Relaxed structures: amorphous Hf63Sr27Al10 oxide

A learned potential made each cell by melting and quenching, and DFT then relaxed it at 0 K.

A cell of the glass, with its volume free (Al4Hf23O62Sr10), relaxed in r2SCAN+rVV10:
99
Lattice="11.0755 0 0 0 11.0755 0 0 0 11.0755" pbc="T T T"
O 10.711 0.934 0
Hf 3.292 6.151 0.08
Hf 9.516 2.571 0.193
O 7.73 9.63 0.479
O 5.206 0.678 0.743
Hf 4.459 9.748 0.806
O 2.074 2.14 0.942
Hf 1.246 0.16 0.998
O 7.844 1.795 0.994
Hf 1.123 3.95 1.031
O 6.656 6.247 0.988
O 3.694 7.865 0.957
Sr 9.013 7.123 1.462
O 5.573 3.522 1.584
O 2.678 5.22 1.74
O 0.222 9.57 1.689
O 11.065 5.599 1.849
O 10.479 2.979 2.023
O 2.945 10.223 2.037
Al 6.599 4.906 2.075
Hf 6.203 1.695 2.249
Al 7.38 9.879 2.22
O 5.714 9.319 2.301
Sr 1.701 7.584 2.534
O 8.279 4.919 2.753
O 8.614 8.941 2.95
O 1.301 0.725 2.965
O 7.367 0.274 3.22
Sr 3.712 3.581 3.347
Hf 10.169 4.572 3.294
O 4.503 1.263 3.374
O 5.672 5.354 3.536
Hf 10.435 9.651 3.516
O 1.168 3.698 3.748
O 10.591 7.423 3.715
O 9.958 0.512 3.918
Hf 3.089 11.036 3.853
O 6.958 2.756 3.968
Sr 5.333 7.763 4.205
Hf 0.441 1.89 4.308
O 1.301 9.559 4.411
O 9.666 2.933 4.702
O 2.9 7.115 4.705
Hf 8.271 1.323 4.8
Hf 6.639 4.525 5.04
O 2.348 1.418 5.136
O 3.838 9.716 5.22
O 10.624 5.151 5.319
O 8.114 5.998 5.433
O 9.775 9.207 5.44
O 4.961 3.481 5.649
Hf 10.033 7.176 5.594
Sr 1.959 5.191 5.784
Hf 2.215 8.546 5.873
O 6.689 0.35 6.025
O 6.835 8.533 6.047
O 5.589 6.033 6.292
O 9.138 0.534 6.485
O 0.358 2.106 6.477
O 7.652 3.079 6.51
Hf 10.098 3.722 6.632
O 0.71 7.316 6.563
Hf 8.274 9.779 6.615
Hf 5.696 1.969 6.687
Hf 2.165 1.094 7.117
Hf 7.426 6.668 7.247
O 4.13 0.936 7.308
O 9.049 7.826 7.393
Sr 5.054 9.746 7.358
O 1.79 10.244 7.505
O 3.327 7.944 7.694
O 0.517 4.488 7.782
O 8.98 4.975 7.812
O 3.199 4.821 7.876
Hf 4.566 6.239 8.045
O 6.063 7.739 8.414
O 6.509 5.239 8.496
O 6.037 2.356 8.645
O 7.975 10.052 8.633
Sr 10.365 0.173 8.728
O 2.081 2.247 8.713
Hf 7.696 3.564 8.665
Al 1.873 3.995 8.763
Sr 10.579 6.457 9.111
Hf 1.926 8.934 9.234
O 8.956 2.115 9.262
O 0.049 8.977 9.334
Hf 7.188 8.711 9.872
O 8.108 6.929 9.996
O 1.941 7.057 10.004
O 5.371 9.632 10.039
O 4.92 5.848 10.092
Sr 6.985 0.667 10.182
O 2.36 4.374 10.413
Al 6.791 5.686 10.387
Sr 3.924 2.359 10.487
O 10.815 4.021 10.64
O 7.761 4.169 10.577
O 2.47 10.34 10.571

A cell of the glass, with its volume free (Al4Hf24O64Sr10), relaxed in r2SCAN+rVV10:
102
Lattice="11.2499 0 0 0 11.2499 0 0 0 11.2499" pbc="T T T"
Hf 0.251 0.385 0.074
Hf 2.937 3.285 0.14
O 10.631 2.315 0.19
O 4.416 10.549 0.296
Hf 8.632 2.242 0.46
Al 0.819 5.348 0.53
Hf 0.506 8.423 0.495
O 7.304 0.617 0.576
O 1.723 1.724 0.913
O 4.271 1.881 0.966
O 6.657 3.012 0.96
Sr 4.068 6.78 1.18
O 2.329 4.803 1.281
O 6.51 5.653 1.28
Hf 3.024 0.209 1.423
O 9.994 7.899 1.475
O 1.236 10.262 1.506
Sr 8.373 9.748 1.62
O 10.204 0.349 1.701
O 10.884 5.202 1.803
Hf 6.017 1.274 2.032
O 1.312 7.368 2.056
O 8.96 2.96 2.352
Hf 7.494 4.348 2.465
Sr 0.086 2.987 2.582
Al 10.276 6.606 2.657
O 4.427 0.221 2.985
O 6.725 8.377 2.958
O 3.633 8.676 3.149
O 6.826 10.994 3.081
Hf 0.105 10.969 3.236
O 8.696 5.921 3.272
O 1.932 0.74 3.371
O 6.618 2.57 3.459
Hf 1.977 7.803 3.843
O 9.714 9.856 3.793
Hf 5.392 9.635 3.875
O 6.355 5.108 4.025
O 3.803 3.12 4.058
O 2.766 5.98 4.308
Hf 7.121 6.952 4.262
O 10.946 7.234 4.257
O 10.707 1.199 4.39
Hf 3.462 1.226 4.612
O 0.946 9.559 4.667
Sr 8.283 0.556 4.858
Al 10.524 8.823 4.946
Hf 5.773 3.419 5.095
O 0.402 3.771 5.105
O 5.36 7.665 5.059
Hf 2.389 4.198 5.316
O 3.865 10.475 5.404
O 6.488 10.086 5.568
O 5.221 1.542 5.765
O 8.195 7.125 5.904
O 2.31 2.174 5.969
O 4.528 4.665 6.04
Hf 3.97 6.658 6.042
O 2.447 7.981 5.977
Sr 9.713 5.115 6.075
Hf 0.15 1.925 6.152
O 7.427 3.504 6.22
O 9.939 9.256 6.527
Hf 2.259 9.942 6.578
O 0.904 0.153 6.94
O 9.55 1.66 6.895
Hf 5.458 11.038 6.933
O 2.335 5.313 6.952
Al 9.038 7.926 7.234
O 3.504 0.155 7.728
O 6.967 0.776 7.811
O 10.23 6.783 7.793
O 4.644 6.891 7.881
Hf 7.939 2.649 7.996
O 0.815 2.787 7.953
O 9.436 4.064 8.356
Sr 4.228 4.363 8.408
Sr 1.295 6.913 8.448
O 2.286 9.14 8.36
Sr 9.511 10.805 8.497
Hf 2.008 1.139 8.631
O 8.032 8.481 8.572
O 5.286 9.769 8.576
Hf 6.082 7.829 8.917
O 6.36 3.232 9.159
O 0.085 0.979 9.405
O 3.239 2.439 9.516
Hf 10.746 3.004 9.48
O 6.867 6.081 9.531
O 8.856 1.782 9.662
Sr 5.571 1.019 10.021
Sr 9.243 6.311 9.99
Hf 3.567 9.476 9.998
O 1 4.107 10.44
O 2.219 11.166 10.361
O 5.048 8.062 10.537
O 0.304 6.674 10.71
O 10.676 9.847 10.699
O 4.42 4.604 10.818
Hf 6.476 4.595 10.8
O 2.411 8.23 10.955
O 8.54 4.196 11.055

A cell of the glass, with its volume free (Al4Hf24O64Sr10), relaxed in r2SCAN+rVV10:
102
Lattice="11.1904 0 0 0 11.1904 0 0 0 11.1904" pbc="T T T"
Al 8.435 2.451 0.122
O 10.3 8.46 0.253
O 7.342 3.765 0.431
Hf 6.995 5.691 0.419
O 5.935 10.369 0.375
Sr 10.316 10.964 0.472
O 1.405 5.802 0.671
Hf 5.323 8.44 0.958
O 5.121 1.545 1.217
O 3.137 3.115 1.236
Al 2.676 10.276 1.233
O 8.193 1.222 1.446
Sr 0.669 3.39 1.392
O 5.227 6.405 1.354
Sr 10.267 6.426 1.568
O 3.497 8.822 1.803
O 1.021 10.204 1.778
Hf 6.435 0.234 2.045
O 7.95 6.051 2.193
O 3.029 0.292 2.432
O 9.509 3.522 2.526
O 6.343 9.286 2.697
O 10.938 1.097 2.805
Hf 3.895 2.095 2.819
Sr 3.302 5.854 3.009
Al 1.351 0.391 3.179
O 9.591 8.391 3.227
Hf 9.13 1.711 3.285
Hf 8.076 4.607 3.528
O 0.703 5.927 3.481
Sr 0.78 8.444 3.45
O 7.923 11.166 3.577
O 4.328 3.797 3.723
O 5.405 0.869 3.823
O 7.245 2.792 3.923
O 2.065 1.934 4.023
Hf 8.023 9.057 4.032
Sr 4.217 9.661 4.262
O 1.565 10.439 4.479
O 6.495 5.178 4.727
O 3.592 7.339 4.719
O 9.387 4.835 4.967
Hf 5.469 3.46 5.31
O 8.986 1.644 5.429
Hf 0.339 5.613 5.359
Hf 7.077 0.592 5.478
O 7.593 7.685 5.498
O 0.234 3.576 5.583
O 6.129 10.04 5.719
O 8.671 10.092 5.734
O 0.953 7.6 5.76
Hf 1.731 2.233 6.114
O 3.598 2.953 6.214
Al 1.702 10.291 6.188
O 2.171 5.403 6.327
Hf 9.619 3.318 6.447
O 3.154 9.357 6.443
O 6.263 2.064 6.49
Hf 6.776 6.07 6.483
Hf 3.032 7.335 6.602
O 0.063 9.975 6.719
O 10.267 6.219 6.916
O 2.151 0.547 7.029
O 5.265 4.697 6.954
O 5.345 7.453 7.061
Hf 7.314 9.077 7.098
O 10.781 1.69 7.155
O 8.001 4.551 7.283
Hf 9.769 11.106 7.447
Hf 11.077 8.062 7.469
O 7.665 0.016 7.68
Hf 3.286 4.311 7.761
O 1.603 3.204 7.973
O 9.257 9.09 8.14
O 7.634 7.059 8.23
O 1.685 8.212 8.242
O 10.107 3.796 8.465
O 3.581 6.218 8.5
Hf 9.278 5.61 8.632
Sr 3.637 10.308 8.636
O 6.081 9.364 8.725
Sr 6.278 3.16 8.821
Hf 5.465 7.274 9.13
O 10.632 0.288 9.239
Hf 0.109 2.211 9.232
O 10.532 7.134 9.22
O 5.032 0.947 9.503
O 3.898 3.38 9.503
Hf 6.799 11.1 9.728
O 7.761 1.644 9.917
O 5.882 5.468 9.874
Hf 8.867 8.249 10.136
O 4.184 8.096 10.425
O 1.606 2.081 10.518
O 8.359 10.114 10.513
O 8.781 6.008 10.589
Sr 1.393 7.811 10.579
Hf 3.606 1.754 10.807
O 6.886 7.753 10.877
O 2.945 10.957 10.864
O 10.165 2.558 10.965
Sr 3.567 5.224 11.005

A cell of the glass, with its volume free (Al4Hf23O62Sr10), relaxed in r2SCAN+rVV10:
99
Lattice="11.2231 0 0 0 11.2231 0 0 0 11.2231" pbc="T T T"
O 2.729 0.072 0.003
O 1.369 2.638 0.313
O 7.302 4.113 0.257
Hf 6.401 10.18 0.268
Hf 0.454 7.907 0.529
Hf 0.648 4.587 0.661
Al 8.548 8.146 0.774
Hf 3.317 9.396 0.812
Hf 3.454 6.251 0.94
O 6.869 0.749 1.21
O 8.324 9.858 1.283
Sr 4.674 1.606 1.416
Hf 8.817 0.68 1.465
Hf 1.233 0.8 1.57
O 1.325 9.422 1.594
O 4.937 10.309 1.623
O 1.504 6.224 1.705
O 7.747 6.768 1.702
Hf 6.434 5.072 1.782
O 10.092 7.794 1.961
O 3.698 7.946 2.133
O 10.479 4.896 2.165
O 10.681 0.362 2.374
O 4.532 5.499 2.452
O 8.78 2.241 2.708
O 5.818 3.29 2.727
O 2.801 0.353 2.903
O 1.293 2.342 2.996
Hf 9.235 6.184 2.993
O 7.732 4.842 3.415
Sr 10.565 9.6 3.695
Hf 7.306 2.631 3.903
Sr 2.237 7.084 3.932
Sr 10.568 3.303 3.976
Sr 4.702 10.179 4.075
O 6.786 0.765 4.206
Hf 2.167 1.394 4.627
Sr 4.849 4.761 4.683
O 9.454 6.911 4.852
O 0.542 5.356 5.053
O 0.645 8.304 5.283
O 9.023 10.381 5.331
O 1.141 11.017 5.315
O 3.179 3.162 5.455
Al 7.441 11.041 5.535
O 8.528 2.909 5.589
O 3.876 0.702 5.655
O 5.695 6.662 5.695
O 0.76 2.544 5.787
O 3.371 8.75 5.75
O 6.253 9.84 5.816
O 5.879 2.944 5.952
O 3.026 5.843 6.013
Hf 10.983 6.826 6.294
Sr 7.595 7.969 6.291
Al 4.323 2.212 6.435
Hf 1.642 4.291 6.385
Sr 10.371 0.832 6.493
Hf 1.686 9.537 6.627
Hf 4.282 7.298 6.811
Al 7.35 2.626 6.862
O 7.424 0.844 7.077
O 0.274 5.364 7.688
O 9.633 7.566 7.699
O 1.265 7.73 7.737
O 0.187 10.346 7.92
Sr 5.098 10.673 7.858
O 5.721 8.288 7.958
O 4.058 2.162 8.151
O 2.808 10.203 8.197
O 2.424 4.359 8.322
O 9.737 1.931 8.459
O 7.193 2.985 8.602
O 3.872 6.645 8.762
O 1.371 1.668 9.032
O 6.858 5.857 9.048
Hf 10.19 9.033 8.961
O 8.785 10.352 8.956
Hf 8.009 0.953 9.138
Hf 1.883 6.245 9.081
Sr 9.376 5.627 9.372
Hf 2.903 2.957 9.633
Hf 1.547 10.906 9.568
Hf 5.669 7.433 9.738
O 6.33 0.156 9.881
Hf 6.18 4.176 9.935
Hf 10.814 2.094 10.096
O 0.635 9.172 10.155
O 0.375 6.192 10.497
O 4.746 9.123 10.564
O 4.626 3.085 10.652
O 10.43 3.936 10.67
O 9.732 7.935 10.67
O 2.53 4.858 10.824
O 8.966 1.466 10.874
O 2.534 7.676 10.949
O 7.137 8.312 10.856
O 0.096 0.369 10.998
O 5.274 5.876 11.184

A cell of the glass, with its volume free (Al4Hf24O64Sr10), relaxed in r2SCAN+rVV10:
102
Lattice="11.0851 0 0 0 11.0851 0 0 0 11.0851" pbc="T T T"
Sr 5.698 1.928 0.088
O 7.987 0.852 0.184
Hf 2.151 3.447 0.204
Hf 7.629 4.76 0.321
O 7.405 9.026 0.346
O 2.316 5.579 0.42
O 5.638 4.525 0.708
O 4.361 7.03 0.85
O 1.515 8.462 0.753
Sr 10.062 2.17 0.901
O 8.152 6.607 1.137
O 2.329 0.148 1.337
O 3.639 2.676 1.398
Hf 7.945 10.576 1.636
O 10.014 10.857 1.637
Al 4.089 10.631 1.747
O 8.632 3.921 1.829
O 1.134 2.784 1.889
Hf 2.617 7.183 1.922
O 5.858 0.036 1.972
O 0.237 6.205 1.954
Hf 0.676 10.059 2.033
O 3.776 8.958 2.271
Sr 6.251 7.397 2.428
Hf 9.63 7.356 2.379
O 6.388 2.677 2.572
Hf 4.722 3.957 2.643
O 8.301 8.872 2.94
Hf 2.349 1.634 3.048
O 11.024 8.597 3.134
O 3.265 5.281 3.326
O 6.116 5.209 3.372
O 3.961 0.059 3.607
O 7.841 0.293 3.583
O 8.766 6.104 3.587
Hf 7.761 4.068 3.661
O 1.292 10.908 3.714
Hf 5.855 1.127 3.846
Sr 0.564 4.495 3.85
O 4.148 2.516 3.952
O 2.595 7.584 3.997
O 5.858 8.937 4.159
Hf 3.913 9.113 4.394
O 1.308 2.329 4.528
O 9.459 3.959 4.797
Hf 7.647 9.649 4.791
O 6.994 2.579 4.975
Hf 3.36 5.928 5.396
O 10.953 6.525 5.47
Sr 0.49 8.937 5.462
Hf 8.997 6.065 5.626
O 8.102 7.854 5.741
O 6.198 11.058 5.661
Sr 9.653 1.675 5.773
O 7.218 5.136 5.791
O 4.457 7.605 5.893
Sr 2.317 0.872 6.074
O 1.884 4.77 6.062
O 2.895 9.723 6.056
O 9.11 10.24 6.088
O 4.687 4.862 6.538
Hf 6.366 3.507 6.59
O 4.879 2.14 6.789
O 2.111 7.152 6.817
O 0.364 0.829 7.283
Hf 0.578 5.85 7.275
Sr 6.337 6.991 7.301
Hf 5.398 0.325 7.546
O 8.152 3.109 7.556
O 9.549 5.681 7.562
Hf 3.447 8.433 7.583
Al 9.101 9.542 7.727
Sr 2.856 3.28 7.851
O 5.229 9.407 7.9
O 10.726 8.858 8.013
O 0.345 4.018 8.088
O 3.521 0.564 8.35
O 8.002 8.432 8.569
O 9.079 11.009 8.71
Al 10.739 0.626 8.825
Hf 9.543 3.981 8.805
O 6.559 1.004 8.936
O 4.241 6.997 8.89
O 2.515 9.236 9.249
O 0.874 6.682 9.267
Al 8.203 1.326 9.547
O 9.929 2.036 9.502
Hf 0.611 8.683 9.74
O 3.719 3.992 9.906
O 1.905 1.984 10.001
O 6.602 6.293 10.045
Hf 2.582 0.134 10.072
O 0.506 10.73 10.077
O 7.845 3.235 10.157
O 9.272 5.551 10.204
Hf 8.283 7.563 10.328
Sr 5.298 8.914 10.265
Hf 4.514 5.732 10.426
O 0.186 4.005 10.814
Hf 0.214 5.918 11.038
O 10.188 7.911 11.041
O 4.32 10.882 11.029

A cell of the glass, with its volume free (Al2Hf24O62Sr11), relaxed in r2SCAN+rVV10:
99
Lattice="11.1578 0 0 0 11.1578 0 0 0 11.1578" pbc="T T T"
O 1.618 4.951 0.044
O 10.103 5.488 0.127
O 7.416 8.943 0.514
O 3.83 2.695 0.572
O 5.884 0.501 0.711
O 0.875 2.104 0.871
O 9.627 3.092 0.94
O 2.872 0.24 1.029
Hf 3.363 9.401 1.023
Al 7.393 10.696 1.028
O 4.925 7.857 1.328
O 10.89 10.855 1.409
O 8.417 1.006 1.503
Sr 3.564 5.638 1.49
Sr 11.08 8.287 1.512
Hf 9.39 5.057 1.994
Hf 2.568 1.978 2.068
O 2.373 7.8 2.065
Hf 10.421 1.47 2.243
Sr 6.255 2.591 2.156
O 8.027 6.572 2.31
Hf 6.733 8.137 2.253
O 2.274 3.94 2.689
O 10.916 6.137 2.76
O 7.196 10.014 2.832
O 3.938 9.807 2.969
O 10.728 3.549 3.138
O 5.115 4.581 3.142
O 8.187 3.916 3.175
O 1.155 1.235 3.399
O 4.004 1.968 3.583
Hf 3.65 7.967 3.661
Hf 0.9 4.936 3.873
O 5.596 7.619 3.986
O 9.556 1.245 4.096
Hf 3.715 3.873 4.316
O 2.76 5.893 4.349
Sr 6.885 5.573 4.499
Sr 5.399 10.993 4.489
Hf 9.403 3.145 4.723
Sr 9.468 10.074 5.042
O 1.752 3.338 5.175
Hf 1.772 1.186 5.393
O 10.547 4.988 5.376
O 3.037 8.624 5.367
O 8.348 7.506 5.455
O 0.022 7.971 5.501
O 0.982 10.502 5.585
O 7.777 3.717 5.67
O 4.455 3.97 6.149
Al 1.416 8.874 6.054
O 6.861 9.977 6.177
O 3.602 1.047 6.273
O 6.439 1.434 6.403
Hf 9.964 6.698 6.428
O 9.865 2.567 6.704
Sr 3.627 6.522 6.742
Hf 7.22 8.202 7.02
O 0.926 1.435 7.169
Hf 4.923 2.35 7.285
Sr 0.799 4.029 7.285
O 8.481 5.588 7.509
O 9.195 10.757 7.459
Hf 8.297 3.601 7.579
O 5.63 7.302 7.603
O 1.94 8.418 7.662
Hf 7.125 0.135 7.802
O 9.077 7.959 7.988
Hf 10.414 1.061 8.141
O 6.364 3.757 8.064
Sr 3.247 10.361 8.065
O 10.945 6.142 8.152
O 2.589 5.323 8.417
O 8.249 1.736 8.639
O 5.343 0.608 8.679
O 7.178 9.417 8.714
O 4.399 2.841 9.253
O 9.578 3.971 9.314
O 10.992 10.482 9.288
O 1.263 3.121 9.357
Hf 9.211 9.476 9.437
Hf 9.299 6.135 9.455
Sr 1.335 7.287 9.579
O 2.493 0.686 9.716
Hf 2.906 4.096 9.884
Hf 6.082 4.439 9.891
O 7.343 5.962 10.002
O 10.499 1.603 10.132
Sr 5.769 7.945 10.109
O 10.015 7.93 10.391
O 4.262 9.856 10.429
O 4.496 5.445 10.47
O 8.298 11.023 10.455
Hf 4.352 0.945 10.582
Hf 8.534 1.878 10.758
Hf 0.005 3.674 10.79
Hf 0.956 0.131 10.892
O 6.959 3.15 11.062
O 1.575 9.317 11.144
